Relaxed structures: P213 CoSi(100) on P4/nmm BaHBr(001)

1 cell of CoSi(100) on 1 of BaHBr(001), with [001] along [100]; the film is strained by +3.2% and +3.2% in the plane and −1.9% along its normal. The learned potential PET-MAD placed the film on the substrate, for up to three pairs of terminations. DFT then relaxed up to 6 Å on each side of the interface, with the rest of the substrate held and the rest of the film rigid, and the same atoms of each slab alone.

The interface (6 Ba, 6 Br, 12 Co, 6 H and 12 Si atoms), relaxed in r2SCAN+rVV10:
42
Lattice="4.5178 0 0 0 4.5178 0 0 0 48" pbc="T T F"
Br 2.258 0.002 7.308
Ba 0 2.261 8.482
H 0 0 9.893
H 2.254 2.257 9.893
Ba 2.254 0.003 11.311
Br 0 2.259 12.396
Br 2.259 0 14.687
Ba 0 2.259 15.783
H 0 0 17.211
H 2.259 2.259 17.211
Ba 2.259 0 18.639
Br 0 2.259 19.735
Br 2.259 0 22.025
Ba 0.014 2.258 23.107
H 2.287 2.257 24.519
H 0.013 4.517 24.516
Ba 2.268 4.512 25.957
Br 0.023 2.257 26.871
Co 0.564 2.274 29.299
Si 1.382 0.02 29.426
Si 2.822 2.198 29.992
Co 3.662 4.496 30.176
Si 0.507 1.349 31.431
Co 1.42 3.519 31.426
Si 3.605 3.581 32.242
Co 2.7 1.276 32.284
Co 0.448 2.223 33.535
Si 1.352 4.43 33.582
Si 2.776 2.166 34.383
Co 3.683 4.485 34.431
Si 0.509 1.326 35.715
Co 1.418 3.514 35.666
Si 3.596 3.577 36.518
Co 2.689 1.259 36.561
Co 0.425 2.222 37.782
Si 1.337 4.435 37.862
Si 2.761 2.17 38.648
Co 3.683 4.463 38.648
Co 1.369 3.523 39.911
Si 0.502 1.313 40.132
Co 2.759 1.259 40.672
Si 3.562 3.482 40.733

The slab of P4/nmm BaHBr(001) alone (6 Ba, 6 Br and 6 H atoms), relaxed in r2SCAN+rVV10:
18
Lattice="4.5178 0 0 0 4.5178 0 0 0 33.6" pbc="T T F"
Br 2.258 0.002 6.906
Ba 0 2.261 8.08
H 0 0 9.491
H 2.254 2.257 9.491
Ba 2.254 0.003 10.909
Br 0 2.259 11.995
Br 2.259 0 14.285
Ba 0 2.259 15.381
H 0 0 16.809
H 2.259 2.259 16.809
Ba 2.259 0 18.237
Br 0 2.259 19.333
Br 2.259 0 21.623
Ba 0 2.262 22.708
H 0.002 0 24.12
H 2.258 2.26 24.12
Ba 2.259 0.005 25.53
Br 0.003 2.259 26.694

The strained slab of P213 CoSi(100) alone (12 Co and 12 Si atoms), relaxed in r2SCAN+rVV10:
24
Lattice="4.5178 0 0 0 4.5178 0 0 0 25.6" pbc="T T F"
Si 1.351 0.032 7.144
Co 0.533 2.252 7.18
Si 2.805 2.185 7.706
Co 3.661 4.488 7.903
Si 0.538 1.321 9.21
Co 1.457 3.549 9.183
Co 2.733 1.265 10.033
Si 3.639 3.57 9.979
Co 0.478 2.223 11.291
Si 1.385 4.429 11.341
Si 2.808 2.164 12.136
Co 3.714 4.483 12.184
Co 1.449 3.513 13.418
Si 0.541 1.325 13.467
Co 2.721 1.257 14.314
Si 3.627 3.576 14.271
Co 0.457 2.22 15.535
Si 1.368 4.434 15.615
Si 2.792 2.169 16.401
Co 3.715 4.462 16.401
Co 1.4 3.522 17.664
Si 0.534 1.311 17.884
Co 2.791 1.258 18.424
Si 3.593 3.481 18.486
